Relaxed structures from a DFT study of Zn on Al's site at the 1/2⟨110⟩ edge dislocation in Al (Fm-3m)

They can include metastable forms and reference structures, such as a clean host or a free molecule. Learned potentials proposed many of the starting structures, and made any amorphous part.

The defect in the perfect supercell (Al287Zn), relaxed in PBEsol with the first 48 atoms held:
288
Lattice="22.7141 0 0 11.357 20.8642 0 0 0 9.8355" pbc="T T T"
Al 5.679 6.955 0
Al 8.518 6.955 0
Al 11.357 6.955 0
Al 14.196 6.955 0
Al 9.937 2.318 0.82
Al 18.455 9.273 0.82
Al 21.294 9.273 0.82
Al 24.134 9.273 0.82
Al 21.294 16.228 0.82
Al 8.518 4.637 1.639
Al 11.357 4.637 1.639
Al 19.875 11.591 1.639
Al 22.714 11.591 1.639
Al 9.937 0 2.459
Al 7.098 6.955 2.459
Al 9.937 6.955 2.459
Al 12.777 6.955 2.459
Al 21.294 13.91 2.459
Al 17.036 9.273 3.279
Al 19.875 9.273 3.279
Al 22.714 9.273 3.279
Al 25.553 9.273 3.279
Al 9.937 4.637 4.098
Al 21.294 11.591 4.098
Al 5.679 6.955 4.918
Al 8.518 6.955 4.918
Al 11.357 6.955 4.918
Al 14.196 6.955 4.918
Al 9.937 2.318 5.737
Al 18.455 9.273 5.737
Al 21.294 9.273 5.737
Al 24.134 9.273 5.737
Al 21.294 16.228 5.737
Al 8.518 4.637 6.557
Al 11.357 4.637 6.557
Al 19.875 11.591 6.557
Al 22.714 11.591 6.557
Al 9.937 0 7.377
Al 7.098 6.955 7.377
Al 9.937 6.955 7.377
Al 12.777 6.955 7.377
Al 21.294 13.91 7.377
Al 17.036 9.273 8.196
Al 19.875 9.273 8.196
Al 22.714 9.273 8.196
Al 25.553 9.273 8.196
Al 9.937 4.637 9.016
Al 21.294 11.591 9.016
Al 2.836 -0.002 0
Al 5.677 0 0
Al 11.357 0 0.001
Al 14.198 0 0.002
Al 17.039 -0.001 0.001
Al 17.036 6.954 0.001
Al 19.876 6.955 0.001
Al 22.715 6.955 0.001
Al 25.554 6.954 0
Al 8.518 13.913 0
Al 11.354 13.912 0
Al 19.874 13.909 0
Al 22.714 13.91 0
Al 25.554 13.911 0
Al 28.394 13.911 0
Al 1.418 2.316 0.819
Al 4.258 2.318 0.82
Al 7.098 2.318 0.819
Al 12.777 2.318 0.82
Al 15.617 2.318 0.821
Al 18.458 2.316 0.82
Al 21.295 2.317 0.819
Al 7.098 9.273 0.82
Al 9.937 9.273 0.82
Al 12.775 9.273 0.82
Al 15.616 9.273 0.82
Al 26.973 9.274 0.82
Al 9.937 16.238 0.813
Al 12.775 16.228 0.818
Al 15.613 16.229 0.818
Al 18.454 16.228 0.818
Al 24.134 16.228 0.821
Al 26.974 16.23 0.82
Al 29.813 16.229 0.821
Al 2.838 4.635 1.639
Al 5.678 4.636 1.639
Al 14.197 4.637 1.639
Al 17.037 4.636 1.64
Al 19.876 4.636 1.64
Al 22.714 4.636 1.64
Al 8.517 11.592 1.639
Al 11.356 11.592 1.639
Al 14.195 11.592 1.638
Al 17.034 11.592 1.639
Al 25.554 11.592 1.639
Al 28.393 11.592 1.639
Al 11.351 18.547 1.629
Al 14.192 18.546 1.638
Al 17.033 18.546 1.639
Al 19.874 18.546 1.638
Al 22.715 18.546 1.64
Al 25.555 18.547 1.641
Al 28.396 18.547 1.64
Al 31.238 18.547 1.631
Al 1.417 -0.002 2.457
Al 4.258 0 2.459
Al 7.098 0 2.459
Al 12.776 0.001 2.461
Al 15.616 0 2.461
Al 18.457 -0.001 2.459
Al 21.295 0.001 2.459
Al 4.259 6.955 2.459
Al 15.617 6.954 2.459
Al 18.456 6.954 2.459
Al 21.295 6.955 2.46
Al 24.133 6.955 2.46
Al 9.936 13.913 2.457
Al 12.774 13.911 2.457
Al 15.613 13.911 2.457
Al 18.454 13.91 2.458
Al 24.134 13.911 2.459
Al 26.974 13.912 2.459
Al 29.814 13.912 2.459
Al 2.838 2.317 3.278
Al 5.678 2.318 3.279
Al 8.517 2.318 3.279
Al 11.357 2.318 3.279
Al 14.197 2.318 3.28
Al 17.037 2.317 3.28
Al 19.876 2.317 3.279
Al 22.714 2.317 3.278
Al 5.679 9.274 3.278
Al 8.517 9.273 3.278
Al 11.356 9.273 3.278
Al 14.195 9.274 3.278
Al 11.355 16.23 3.276
Al 14.194 16.23 3.276
Al 17.034 16.229 3.277
Al 19.874 16.227 3.278
Al 22.714 16.227 3.279
Al 25.553 16.228 3.279
Al 28.394 16.229 3.279
Al 31.232 16.23 3.278
Al 4.258 4.636 4.099
Al 7.098 4.636 4.098
Al 12.777 4.637 4.098
Al 15.617 4.636 4.099
Al 18.456 4.636 4.099
Al 21.295 4.636 4.099
Al 24.133 4.636 4.098
Al 7.098 11.592 4.098
Al 9.936 11.592 4.098
Al 12.775 11.592 4.097
Al 15.614 11.592 4.097
Al 18.455 11.591 4.098
Al 24.134 11.592 4.098
Al 26.973 11.592 4.098
Al 12.773 18.546 4.097
Al 15.614 18.546 4.096
Al 18.454 18.546 4.098
Al 21.294 18.546 4.098
Al 24.134 18.546 4.099
Al 26.974 18.547 4.1
Al 29.815 18.546 4.099
Al 32.651 18.546 4.098
Al -0.001 -0.002 4.918
Al 2.837 -0.001 4.917
Al 5.678 0 4.917
Al 8.518 0 4.918
Al 11.357 0.001 4.918
Al 14.197 -0.001 4.919
Al 17.037 -0.002 4.92
Al 19.877 -0.002 4.92
Al 17.036 6.954 4.919
Al 19.876 6.955 4.918
Al 22.715 6.955 4.919
Al 25.553 6.954 4.919
Al 8.517 13.911 4.919
Al 11.355 13.91 4.917
Al 14.194 13.911 4.916
Al 17.035 13.91 4.916
Al 19.874 13.91 4.918
Al 22.714 13.91 4.918
Al 25.553 13.91 4.918
Al 28.394 13.911 4.918
Al 1.418 2.316 5.737
Al 4.257 2.317 5.738
Al 7.098 2.317 5.737
Al 12.778 2.318 5.738
Al 15.618 2.317 5.739
Al 18.458 2.317 5.739
Al 21.295 2.315 5.739
Al 7.098 9.274 5.737
Al 9.937 9.273 5.737
Al 12.775 9.274 5.737
Al 15.615 9.274 5.737
Al 26.973 9.273 5.737
Al 9.937 16.227 5.737
Al 12.774 16.229 5.737
Al 15.615 16.228 5.735
Al 18.455 16.227 5.736
Al 24.133 16.227 5.737
Al 26.973 16.228 5.738
Al 29.814 16.23 5.739
Al 2.838 4.636 6.557
Al 5.678 4.636 6.558
Al 14.197 4.636 6.558
Al 17.037 4.636 6.558
Al 19.876 4.636 6.558
Al 22.714 4.636 6.557
Al 8.518 11.592 6.557
Al 11.355 11.592 6.557
Al 14.195 11.592 6.556
Al 17.035 11.591 6.557
Al 25.553 11.592 6.557
Al 28.393 11.593 6.557
Al 11.35 18.546 6.565
Al 14.193 18.545 6.556
Al 17.034 18.546 6.555
Al 19.873 18.546 6.556
Al 22.714 18.547 6.558
Al 25.555 18.546 6.558
Al 28.396 18.546 6.558
Al 31.237 18.546 6.567
Al 1.418 -0.001 7.376
Al 4.257 -0.002 7.376
Al 7.097 0 7.376
Al 12.777 0 7.378
Al 15.619 -0.001 7.378
Al 18.456 0 7.378
Al 4.259 6.954 7.377
Al 15.616 6.954 7.377
Al 18.456 6.955 7.376
Al 21.295 6.955 7.377
Al 24.134 6.955 7.377
Al 9.936 13.911 7.378
Al 12.774 13.912 7.376
Al 15.614 13.91 7.376
Al 18.454 13.91 7.376
Al 24.134 13.91 7.377
Al 26.973 13.91 7.377
Al 29.814 13.912 7.377
Al 32.652 20.855 7.383
Al 2.837 2.317 8.197
Al 5.678 2.317 8.197
Al 8.518 2.318 8.196
Al 11.357 2.319 8.197
Al 14.197 2.318 8.198
Al 17.037 2.317 8.197
Al 19.877 2.316 8.197
Al 22.713 2.315 8.197
Al 5.678 9.274 8.197
Al 8.517 9.273 8.196
Al 11.356 9.273 8.196
Al 14.196 9.274 8.196
Al 11.35 16.236 8.199
Al 14.192 16.229 8.195
Al 17.033 16.228 8.194
Al 19.874 16.228 8.196
Al 22.714 16.228 8.197
Al 25.554 16.228 8.197
Al 28.396 16.23 8.196
Al 31.237 16.237 8.199
Al 4.259 4.636 9.016
Al 7.098 4.636 9.016
Al 12.777 4.637 9.016
Al 15.616 4.636 9.017
Al 18.457 4.635 9.016
Al 21.296 4.637 9.016
Al 24.133 4.636 9.015
Al 7.099 11.592 9.017
Al 9.936 11.591 9.016
Al 12.775 11.593 9.016
Al 15.615 11.591 9.015
Al 18.455 11.591 9.015
Al 24.134 11.591 9.016
Al 26.973 11.592 9.016
Al 12.764 18.546 9.016
Al 15.611 18.546 9.014
Al 18.453 18.546 9.014
Al 21.294 18.546 9.016
Al 24.135 18.546 9.017
Al 26.977 18.546 9.017
Al 29.824 18.546 9.016
Zn 32.651 18.546 9.016
Al 8.517 0 9.834
Al 14.194 13.911 9.834
Al 17.034 13.91 9.834
Al 11.351 20.855 9.833
Al 31.238 20.857 9.833
